Relaxed crystal structures

Sr3Co2Ni4P6 (Immm), relaxed in r2SCAN:
{"group": "Immm", "cell": {"a": 3.836, "b": 11.365, "c": 11.509}, "sites": [["Sr", "2a", 0, 0, 0], ["Sr", "4i", 0, 0, 0.3321], ["Co", "4h", 0, 0.2486, 0.5], ["Ni", "8l", 0, 0.2507, 0.1661], ["P", "4g", 0, 0.3509, 0], ["P", "8l", 0, 0.3491, 0.3358]]}

SrCoP (I41md), relaxed in r2SCAN:
{"group": "I4_1md", "cell": {"a": 4.224, "c": 13.887}, "sites": [["Sr", "4a", 0, 0, 0], ["Co", "4a", 0, 0, 0.59], ["P", "4a", 0, 0, 0.4148]]}

SrMn2Co2Ge3 (P4mm), relaxed in r2SCAN:
{"group": "P4mm", "cell": {"a": 4.171, "c": 8.041}, "sites": [["Sr", "1a", 0, 0, 0], ["Ge", "1b", 0.5, 0.5, 0.166], ["Mn", "2c", 0.5, 0, 0.3501], ["Ge", "1a", 0, 0, 0.5399], ["Co", "2c", 0.5, 0, 0.6793], ["Ge", "1b", 0.5, 0.5, 0.8267]]}

SrCoGe (I41md), relaxed in r2SCAN:
{"group": "I4_1md", "cell": {"a": 4.432, "c": 13.918}, "sites": [["Sr", "4a", 0, 0, 0], ["Co", "4a", 0, 0, 0.5917], ["Ge", "4a", 0, 0, 0.4189]]}

SrMn2Co2Al2Ge2 (I4mm), relaxed in r2SCAN:
{"group": "I4mm", "cell": {"a": 4.057, "c": 17.625}, "sites": [["Sr", "2a", 0, 0, 0], ["Ge", "2a", 0, 0, 0.5821], ["Mn", "4b", 0, 0.5, 0.1663], ["Al", "2a", 0, 0, 0.2643], ["Al", "2a", 0, 0, 0.7704], ["Co", "4b", 0, 0.5, 0.3475], ["Ge", "2a", 0, 0, 0.4183]]}

SrMn2Co2Al2Ge2 (P4mm), relaxed in r2SCAN:
{"group": "P4mm", "cell": {"a": 4.058, "c": 8.809}, "sites": [["Sr", "1a", 0, 0, 0], ["Ge", "1b", 0.5, 0.5, 0.1649], ["Mn", "2c", 0.5, 0, 0.3329], ["Al", "1b", 0.5, 0.5, 0.5292], ["Al", "1a", 0, 0, 0.539], ["Co", "2c", 0.5, 0, 0.6944], ["Ge", "1b", 0.5, 0.5, 0.836]]}

SrMn2Co2Ga2Ge2 (P4mm), relaxed in r2SCAN:
{"group": "P4mm", "cell": {"a": 4.091, "c": 8.777}, "sites": [["Sr", "1a", 0, 0, 0], ["Ge", "1b", 0.5, 0.5, 0.1632], ["Mn", "2c", 0.5, 0, 0.334], ["Ga", "1b", 0.5, 0.5, 0.528], ["Ga", "1a", 0, 0, 0.5379], ["Co", "2c", 0.5, 0, 0.6965], ["Ge", "1b", 0.5, 0.5, 0.8399]]}

SrCo4Al2Ge2 (P4/mmm), relaxed in r2SCAN:
{"group": "P4/mmm", "cell": {"a": 3.994, "c": 8.358}, "sites": [["Sr", "1a", 0, 0, 0], ["Ge", "2h", 0.5, 0.5, 0.1759], ["Co", "4i", 0, 0.5, 0.3251], ["Al", "1b", 0, 0, 0.5], ["Al", "1d", 0.5, 0.5, 0.5]]}

SrMn2Co2Al2Si2 (P4mm), relaxed in r2SCAN:
{"group": "P4mm", "cell": {"a": 4.014, "c": 8.559}, "sites": [["Sr", "1a", 0, 0, 0], ["Si", "1b", 0.5, 0.5, 0.1635], ["Mn", "2c", 0.5, 0, 0.3274], ["Al", "1b", 0.5, 0.5, 0.5276], ["Al", "1a", 0, 0, 0.539], ["Co", "2c", 0.5, 0, 0.7013], ["Si", "1b", 0.5, 0.5, 0.8346]]}

SrMn2Co2AlGe2Si (P4mm), relaxed in r2SCAN:
{"group": "P4mm", "cell": {"a": 4.064, "c": 8.555}, "sites": [["Sr", "1a", 0, 0, 0], ["Ge", "1b", 0.5, 0.5, 0.1664], ["Mn", "2c", 0.5, 0, 0.3431], ["Si", "1b", 0.5, 0.5, 0.5381], ["Al", "1a", 0, 0, 0.5447], ["Co", "2c", 0.5, 0, 0.6868], ["Ge", "1b", 0.5, 0.5, 0.8404]]}

SrMn2Co2Al2Sn2 (P4mm), relaxed in r2SCAN:
{"group": "P4mm", "cell": {"a": 4.302, "c": 8.978}, "sites": [["Sr", "1a", 0, 0, 0], ["Sn", "1b", 0.5, 0.5, 0.1737], ["Mn", "2c", 0.5, 0, 0.3586], ["Al", "1b", 0.5, 0.5, 0.5348], ["Al", "1a", 0, 0, 0.5496], ["Co", "2c", 0.5, 0, 0.6709], ["Sn", "1b", 0.5, 0.5, 0.8364]]}

SrMn2Co2GaAl2As (P4mm), relaxed in r2SCAN:
{"group": "P4mm", "cell": {"a": 4.054, "c": 8.973}, "sites": [["Sr", "1a", 0, 0, 0], ["As", "1b", 0.5, 0.5, 0.1669], ["Mn", "2c", 0.5, 0, 0.3394], ["Al", "1b", 0.5, 0.5, 0.5405], ["Al", "1a", 0, 0, 0.5468], ["Co", "2c", 0.5, 0, 0.6965], ["Ga", "1b", 0.5, 0.5, 0.8372]]}

SrMn2Co2Al2Ge2 (P4mm), relaxed in revTPSS:
{"group": "P4mm", "cell": {"a": 3.953, "c": 8.562}, "sites": [["Sr", "1a", 0, 0, 0], ["Ge", "1b", 0.5, 0.5, 0.1677], ["Mn", "2c", 0.5, 0, 0.3366], ["Al", "1b", 0.5, 0.5, 0.526], ["Al", "1a", 0, 0, 0.5326], ["Co", "2c", 0.5, 0, 0.6952], ["Ge", "1b", 0.5, 0.5, 0.8435]]}
